Relaxed structures: Fm-3m Cu(100) on Cmmm CdUO4(010)

4 cells of Cu(100) on 1 of CdUO4(010), with [001] along [001]; the film is strained by −1.4% and −4.0% in the plane and +3.3% along its normal. The learned potential PET-MAD placed the film on the substrate, for up to three pairs of terminations. DFT then relaxed up to 6 Å on each side of the interface, with the rest of the substrate held and the rest of the film rigid, and the same atoms of each slab alone.

The interface (6 Cd, 28 Cu, 24 O and 6 U atoms), relaxed in r2SCAN+rVV10:
64
Lattice="3.5207 0 0 0 6.8549 0 0 0 46.08" pbc="T T F"
O 0.007 6.85 6.759
O 1.761 1.986 7.912
O 1.764 4.854 7.916
U 1.759 6.849 7.951
Cd 0.001 3.422 8.087
O 3.516 6.854 9.285
O 3.52 3.421 10.295
Cd 3.52 6.853 11.541
O 1.761 1.481 11.58
U 1.757 3.423 11.577
O 1.759 5.363 11.576
O 0 3.427 12.837
O 0 0 13.829
U 1.76 0 15.092
O 1.76 1.948 15.092
Cd 0 3.427 15.092
O 1.76 4.907 15.092
O 0 0 16.355
O 0 3.427 17.348
Cd 0 0 18.61
O 1.76 1.48 18.61
U 1.76 3.427 18.61
O 1.76 5.375 18.61
O 0 3.427 19.873
O 0 0 20.866
Cd 3.516 3.428 22.049
O 1.756 1.947 22.143
O 1.756 4.908 22.144
U 1.757 0 22.165
O 3.514 0.001 23.435
O 3.509 3.424 24.253
O 1.753 1.489 25.513
U 1.747 3.426 25.455
O 1.743 5.362 25.508
Cd 3.509 6.852 25.809
O 3.505 3.427 26.842
Cu 2.608 0.795 28.41
Cu 0.835 2.504 28.416
Cu 2.63 4.327 28.419
Cu 0.855 6.038 28.413
Cu 0.847 0.863 30.244
Cu 2.595 2.562 30.228
Cu 0.867 4.27 30.229
Cu 2.614 5.971 30.246
Cu 2.61 0.843 32.075
Cu 0.844 2.563 32.09
Cu 2.617 4.269 32.09
Cu 0.85 5.99 32.076
Cu 0.85 0.846 33.921
Cu 2.61 2.559 33.921
Cu 0.85 4.273 33.921
Cu 2.61 5.987 33.921
Cu 2.611 0.846 35.738
Cu 0.851 2.56 35.738
Cu 2.611 4.274 35.738
Cu 0.851 5.988 35.738
Cu 0.848 0.845 37.57
Cu 2.608 2.559 37.57
Cu 0.848 4.273 37.57
Cu 2.608 5.986 37.57
Cu 2.608 0.845 39.353
Cu 0.848 2.558 39.353
Cu 2.608 4.272 39.353
Cu 0.848 5.986 39.353

The slab of Cmmm CdUO4(010) alone (6 Cd, 24 O and 6 U atoms), relaxed in r2SCAN+rVV10:
36
Lattice="3.5207 0 0 0 6.8549 0 0 0 33.6" pbc="T T F"
O 0.007 6.85 6.706
O 1.761 1.986 7.859
O 1.764 4.854 7.863
U 1.759 6.849 7.897
Cd 0.001 3.422 8.034
O 3.516 6.854 9.231
O 3.52 3.421 10.242
O 1.761 1.481 11.527
U 1.757 3.423 11.524
O 1.759 5.363 11.523
Cd 3.52 6.853 11.488
O 0 3.427 12.784
O 0 0 13.776
U 1.76 0 15.039
O 1.76 1.948 15.039
Cd 0 3.427 15.039
O 1.76 4.907 15.039
O 0 0 16.302
O 0 3.427 17.294
Cd 0 0 18.557
O 1.76 1.48 18.557
U 1.76 3.427 18.557
O 1.76 5.375 18.557
O 0 3.427 19.82
O 0 0 20.813
U 1.763 0.002 22.065
O 1.764 1.945 22.069
Cd 0.004 3.43 22.106
O 1.764 4.913 22.073
O 0.005 0.004 23.333
O 0.026 3.428 24.367
Cd 0.014 0.002 25.556
O 1.774 1.433 25.723
U 1.776 3.429 25.682
O 1.774 5.425 25.72
O 0.004 3.427 26.854

The strained slab of Fm-3m Cu(100) alone (28 Cu atoms), relaxed in r2SCAN+rVV10:
28
Lattice="3.5207 0 0 0 6.8549 0 0 0 24" pbc="T T F"
Cu 2.606 0.846 6.534
Cu 0.846 2.56 6.533
Cu 2.606 4.274 6.533
Cu 0.846 5.988 6.534
Cu 0.846 0.847 8.328
Cu 2.606 2.56 8.327
Cu 0.846 4.274 8.327
Cu 2.606 5.988 8.328
Cu 2.607 0.847 10.167
Cu 0.846 2.561 10.167
Cu 2.607 4.274 10.167
Cu 0.846 5.988 10.167
Cu 0.847 0.847 12.002
Cu 2.607 2.56 12.002
Cu 0.847 4.274 12.002
Cu 2.607 5.988 12.002
Cu 2.608 0.847 13.82
Cu 0.848 2.561 13.82
Cu 2.608 4.275 13.82
Cu 0.848 5.989 13.82
Cu 0.845 0.846 15.651
Cu 2.605 2.56 15.651
Cu 0.845 4.274 15.651
Cu 2.605 5.987 15.651
Cu 2.605 0.846 17.435
Cu 0.845 2.559 17.435
Cu 2.605 4.273 17.435
Cu 0.845 5.987 17.435
